Relaxed surfaces of ZnIr5Li3Ni (Cm)

Miller indices refer to the conventional cell with roughly a = 9.7 Å, b = 2.7 Å, c = 10.2 Å, beta = 92.8°. A slab's termination, or an adsorbate's site, needn't be the most stable one. Unless it was free, the lattice is the bulk crystal's, which may come from another functional.

A (001) slab (10 Ir, 6 Li, 2 Ni and 2 Zn atoms), relaxed in PBEsol with the first 10 atoms held:
20
Lattice="2.6601 0 0 -1.33 4.881 0 0 0 32.6998" pbc="T T F"
Li 0 1.238 11.493
Ir 1.33 2.777 13.207
Ir 1.33 0.161 13.43
Ir 0 1.601 15.198
Li 1.33 3.907 15.491
Zn 1.33 0.602 17.209
Ni 0 2.82 17.412
Ir 1.33 4.16 19.06
Li 1.33 1.643 19.48
Ir 0 3.425 21.142
Zn 1.33 1.084 7.177
Ni 0 3.176 7.501
Ir 1.33 4.614 9.003
Li 1.33 2.101 9.447
Ir 0 3.878 11.093
Li 0 0.782 21.573
Ir 1.33 2.35 23.264
Ir 0 4.578 23.539
Ir 0 1.199 25.198
Li 1.33 3.516 25.715

A (20-1) slab (15 Ir, 9 Li, 3 Ni and 3 Zn atoms), relaxed in PBEsol with the first 10 atoms held:
30
Lattice="2.6601 0 0 1.33 10.985 0 0 0 26.9995" pbc="T T F"
Ir 1.33 4.208 11.625
Li 1.33 1.662 11.737
Li 1.33 7.941 12.52
Zn 1.33 10.439 12.484
Ir 2.66 5.701 13.478
Ir 2.66 3.09 13.607
Ir 1.33 0.89 14.21
Ni 2.66 9.358 14.432
Ir 1.33 7.309 14.992
Li 1.33 4.426 15.374
Li 2.66 3.806 7.211
Ir 2.66 6.438 7.312
Li 2.66 9.543 7.881
Zn 1.33 1.367 8.107
Ir 1.33 5.066 9.084
Ir 1.33 7.685 9.172
Ir 2.66 2.906 9.705
Ni 2.66 0.335 9.913
Ir 2.66 9.339 10.571
Li 2.66 6.347 10.937
Ir 2.66 2.212 16.111
Li 1.33 10.668 16.185
Zn 2.66 8.491 16.938
Li 2.66 6.014 16.966
Ir 1.33 3.746 17.933
Ir 1.33 1.09 18.104
Ir 1.33 9.943 18.608
Ni 1.33 7.454 18.856
Ir 2.66 5.425 19.327
Li 2.66 2.566 19.832

A (100) slab (15 Ir, 9 Li, 3 Ni and 3 Zn atoms), relaxed in PBEsol with the first 12 atoms held:
30
Lattice="2.6601 0 0 0 10.0588 0 0 0 28.7172" pbc="T T F"
Ir 0 4.117 11.805
Li 1.33 9.9 12.036
Ir 1.33 6.158 12.892
Ni 0 1.96 13.121
Ir 0 8.319 13.89
Li 1.33 3.927 14.122
Ir 1.33 0.373 14.532
Ir 0 6.036 15.164
Zn 0 2.28 15.771
Li 1.33 8.018 16.155
Ir 1.33 4.333 16.681
Li 0 0.057 16.912
Li 0 9.199 7.262
Ir 0 6.263 8.075
Ni 1.33 1.603 8.215
Li 0 3.762 9
Ir 1.33 8.177 9.218
Ir 0 0.237 9.683
Ir 1.33 5.746 10.249
Zn 1.33 2.127 10.872
Li 0 7.739 11.349
Ir 0 6.357 17.783
Ni 1.33 2.135 17.963
Ir 1.33 8.556 18.772
Li 0 4.062 18.965
Ir 0 0.606 19.403
Ir 1.33 6.233 20.036
Zn 1.33 2.431 20.709
Li 0 8.297 21.002
Ir 0 4.546 21.381

A (201) slab (15 Ir, 9 Li, 3 Ni and 3 Zn atoms), relaxed in PBEsol with the first 10 atoms held:
30
Lattice="2.6601 0 0 -1.33 11.3727 0 0 0 25.3233" pbc="T T F"
Ni 1.33 0.849 11.544
Li 1.33 9.843 11.473
Li 0 3.055 11.606
Ir 1.33 5.408 11.643
Li 0 7.623 11.688
Ir 0 0.02 13.5
Ir 0 4.519 13.743
Zn 1.33 2.275 13.802
Ir 0 9.209 13.825
Ir 1.33 6.829 13.85
Li 1.33 0.843 7.085
Li 0 7.885 7.127
Ir 0 3.13 7.359
Li 1.33 5.297 7.422
Ni 1.33 10.013 7.445
Ir 0 9.093 9.292
Ir 1.33 2.233 9.426
Zn 0 0.021 9.499
Ir 1.33 6.902 9.474
Ir 0 4.515 9.563
Li 1.33 0.739 15.807
Ni 0 3.102 15.846
Ir 0 7.693 15.943
Li 1.33 5.328 15.973
Li 1.33 9.929 15.959
Ir 1.33 2.348 17.777
Ir 0 0.122 18.003
Ir 1.33 6.886 18.045
Ir 0 9.173 18.061
Zn 0 4.592 18.285

A (40-1) slab (25 Ir, 15 Li, 5 Ni and 5 Zn atoms), relaxed in PBEsol with the first 20 atoms held:
50
Lattice="2.6601 0 0 1.33 20.4909 0 0 0 27.5065" pbc="T T F"
Zn 1.33 11.548 11.428
Ir 1.33 15.341 11.732
Ir 1.33 5.279 11.947
Li 1.33 9.117 12.007
Ir 2.66 19.76 12.164
Li 1.33 2.819 12.611
Ir 2.66 13.325 12.8
Li 2.66 17.03 13.165
Ir 2.66 7.14 13.431
Ni 2.66 10.917 13.564
Zn 2.66 0.827 13.821
Ir 2.66 4.62 14.126
Ir 1.33 15.049 14.341
Li 1.33 18.887 14.401
Ir 1.33 9.039 14.557
Li 1.33 12.589 15.005
Ir 1.33 2.604 15.193
Li 1.33 6.309 15.559
Ir 2.66 16.91 15.825
Ni 1.33 0.196 15.958
Li 2.66 9.599 7.183
Ir 2.66 6.509 7.26
Li 2.66 3.909 7.726
Ni 1.33 11.754 8.742
Ir 1.33 8.115 8.817
Zn 1.33 1.725 9.156
Ir 1.33 5.538 9.278
Li 2.66 19.465 9.502
Ir 2.66 16.181 9.659
Ir 2.66 10.046 9.794
Li 2.66 13.607 10.089
Ir 2.66 3.577 10.368
Li 2.66 7.196 10.815
Ni 2.66 1.098 11.143
Ir 1.33 17.871 11.117
Zn 2.66 10.616 16.201
Ir 2.66 14.37 16.546
Ir 2.66 4.321 16.744
Li 2.66 8.206 16.763
Ir 1.33 18.821 16.942
Li 2.66 1.83 17.358
Ir 1.33 12.405 17.509
Li 1.33 16.167 17.952
Ir 1.33 6.229 18.196
Ni 1.33 10.042 18.304
Zn 2.66 20.307 18.638
Ir 1.33 3.669 18.901
Ir 2.66 8.164 19.197
Ir 2.66 1.707 19.815
Li 2.66 5.467 20.292

A (101) slab (20 Ir, 12 Li, 4 Ni and 4 Zn atoms), relaxed in PBEsol with the first 14 atoms held:
40
Lattice="2.6601 0 0 0 14.3228 0 0 0 27.4884" pbc="T T F"
Ir 0 1.022 11.209
Li 1.33 13.09 11.882
Ir 1.33 5.304 12.145
Ni 0 10.968 12.487
Ir 0 3.042 12.886
Li 1.33 8.678 13.136
Ir 1.33 0.807 13.479
Li 0 6.626 14.009
Zn 0 13.007 14.211
Ir 1.33 4.5 14.633
Ir 1.33 10.766 14.602
Li 0 2.246 15.306
Ir 0 8.782 15.57
Ni 1.33 0.123 15.912
Li 0 14.133 7.145
Zn 0 6.092 7.541
Ir 1.33 11.92 7.792
Ir 1.33 3.9 8.014
Li 0 9.531 8.202
Ir 0 1.834 8.741
Ni 1.33 7.41 9.136
Ir 1.33 13.876 9.473
Li 0 5.171 9.835
Ir 0 11.646 10.033
Li 1.33 3.154 10.57
Zn 1.33 9.521 10.713
Ir 0 7.309 11.228
Ir 1.33 6.516 16.368
Li 0 12.137 16.601
Ir 0 4.286 16.909
Li 1.33 10.112 17.365
Zn 1.33 2.117 17.613
Ir 0 14.246 17.998
Ir 0 7.981 18.07
Li 1.33 5.746 18.935
Ir 1.33 12.273 18.951
Ni 0 3.462 19.175
Ir 0 10.133 19.554
Li 1.33 0.968 19.962
Ir 1.33 8.041 20.283
